Relaxed structures from a DFT study of interstitial C next to interstitial O in SiC (P63mc); 4H polytype

They can include metastable forms, forms that only their symmetry keeps from distorting, and reference structures, such as a clean host or a free molecule. Many lattices were held, and may come from another functional. Learned potentials proposed many of the starting structures, and made any amorphous part.

A supercell with the defect (81 C, 1 O and 80 Si atoms, charge +1, net moment 1 μB), relaxed in HSE06:
162
Lattice="-6.1558 10.6622 0 7.6948 -2.6655 -10.0772 -12.3116 -5.3311 0" pbc="T T T"
Si -6.159 -5.322 -10.062
Si 3.066 0.021 -10.062
Si 1.531 2.68 -10.074
Si 4.598 -2.638 -10.026
Si -9.218 -0.005 -10.042
Si -10.761 2.679 -10.033
Si -3.097 5.33 -10.045
Si -0.006 5.351 -10.045
C -1.541 -2.772 -8.331
C -6.151 5.262 -8.254
C -3.086 -5.389 -8.241
C -6.161 -5.33 -8.175
C -7.699 -2.67 -8.186
C -4.635 -2.665 -8.228
C 1.548 -2.665 -8.214
C 4.609 -2.656 -8.151
C -9.223 -0.017 -8.163
C -6.142 -0.018 -8.189
C -3.074 -0.011 -8.239
C -0.001 -0.003 -8.236
C 3.062 0.004 -8.172
C -7.687 2.634 -8.191
C -4.607 2.634 -8.195
C -10.775 2.654 -8.159
C -1.541 2.659 -8.18
C 1.53 2.66 -8.182
C -3.092 5.32 -8.163
C -0.006 5.326 -8.163
Si -1.538 -0.959 -7.914
Si -3.142 -3.631 -7.7
Si 0.056 -3.638 -7.699
Si -4.629 -6.241 -7.558
Si -6.161 -3.556 -7.559
Si -4.598 -0.9 -7.568
Si 1.518 -0.893 -7.56
Si -9.233 1.761 -7.55
Si -6.148 1.755 -7.56
Si -3.07 1.758 -7.558
Si -0.009 1.77 -7.555
Si 3.071 1.779 -7.552
Si -7.696 4.408 -7.591
Si -4.616 4.405 -7.564
Si -7.684 -0.901 -7.55
Si 4.606 -0.881 -7.541
Si -1.546 4.436 -7.544
Si 1.537 4.437 -7.548
Si -3.084 7.103 -7.545
Si -0.008 7.103 -7.541
O -1.54 -1.428 -6.315
C -3.18 -3.704 -5.828
C -6.064 6.959 -5.825
C -7.707 -6.215 -5.653
C -9.235 -3.554 -5.658
C -6.139 -3.551 -5.664
C -10.771 -0.883 -5.658
C -7.681 -0.899 -5.658
C -4.57 -0.893 -5.656
C 1.492 -0.884 -5.651
C -12.329 1.766 -5.654
C -9.236 1.765 -5.662
C -6.15 1.758 -5.664
C -3.082 1.785 -5.652
C 0.004 1.799 -5.652
C -10.797 4.403 -5.669
C -7.699 4.41 -5.69
C -4.61 4.408 -5.67
C -1.549 4.443 -5.653
C -3.103 7.115 -5.652
Si -1.544 -3.019 -5.615
Si -7.694 2.644 -5.051
Si -9.259 5.258 -5.071
Si -6.144 5.264 -5.067
Si -6.155 -5.333 -5.044
Si -7.682 -2.674 -5.044
Si -4.582 -2.674 -5.048
Si -10.761 -2.647 -5.039
C -1.537 -0.769 -5.017
Si -9.226 -0.005 -5.047
Si -6.144 -0.012 -5.037
Si 3.07 0.001 -5.034
Si -10.786 2.643 -5.045
Si -4.623 2.661 -5.034
Si -1.544 2.677 -5.024
Si -3.09 5.331 -5.038
Si -0.007 5.328 -5.039
Si -4.658 7.994 -5.044
Si -1.553 7.997 -5.039
Si -3.175 0.102 -4.875
Si 0.096 0.111 -4.876
C -1.541 -2.013 -4.217
C -10.768 -2.656 -3.154
C -7.68 -2.674 -3.163
C -12.318 0.003 -3.155
C -9.23 0 -3.163
C -13.859 2.668 -3.155
C -10.772 2.671 -3.16
C -7.694 2.676 -3.164
C -12.3 5.333 -3.159
C -9.226 5.361 -3.178
C -6.173 5.37 -3.175
C -9.235 -5.329 -3.146
C -4.585 -2.655 -3.148
C -6.15 0.006 -3.147
C -4.632 2.691 -3.143
C -1.546 2.677 -3.135
C -3.093 5.341 -3.149
C -4.652 8.011 -3.145
C -3.129 0.066 -3.018
C 0.043 0.064 -3.02
C -7.699 8.156 -2.869
Si -9.222 -1.784 -2.557
Si -7.684 -4.454 -2.534
Si -10.734 -4.41 -2.468
Si -12.31 -1.769 -2.522
Si -6.148 -1.776 -2.531
Si -13.859 0.893 -2.53
Si -10.775 0.89 -2.547
Si -7.694 0.895 -2.545
Si -4.655 0.94 -2.46
Si -15.394 3.553 -2.523
Si -12.315 3.556 -2.538
Si -9.231 3.571 -2.544
Si -6.166 3.586 -2.533
Si -3.087 3.57 -2.511
Si -10.766 6.23 -2.522
Si -4.628 6.235 -2.517
Si -7.7 6.271 -2.509
Si -3.142 -1.704 -2.38
Si -1.541 0.927 -2.447
Si -6.098 8.955 -2.38
C -9.228 -1.82 -0.682
C -10.773 0.881 -0.657
C -7.696 0.89 -0.654
C -10.75 -4.452 -0.598
C -12.31 -1.783 -0.629
C -6.156 -1.778 -0.633
C -13.859 0.887 -0.638
C -4.635 0.918 -0.585
C -1.539 0.895 -0.569
C -15.387 3.543 -0.623
C -12.316 3.549 -0.645
C -9.233 3.567 -0.649
C -6.155 3.579 -0.64
C -3.082 3.558 -0.614
C -13.84 6.191 -0.646
C -10.769 6.225 -0.621
C -7.7 6.242 -0.615
C -4.623 6.226 -0.618
C -9.27 8.914 -0.522
C -6.125 8.903 -0.524
Si -7.692 -2.702 -0.053
Si -9.234 -0.055 -0.114
Si -10.782 2.669 -0.063
Si -7.685 2.679 -0.058
Si -10.768 -2.688 -0.034
Si -12.323 0.001 -0.037
Si -6.158 0.006 -0.019
Si -13.849 2.656 -0.008
Si -15.377 5.314 0.001
Si -12.305 5.318 -0.011
Si -9.235 5.338 -0.001
Si -3.084 5.333 -0.001
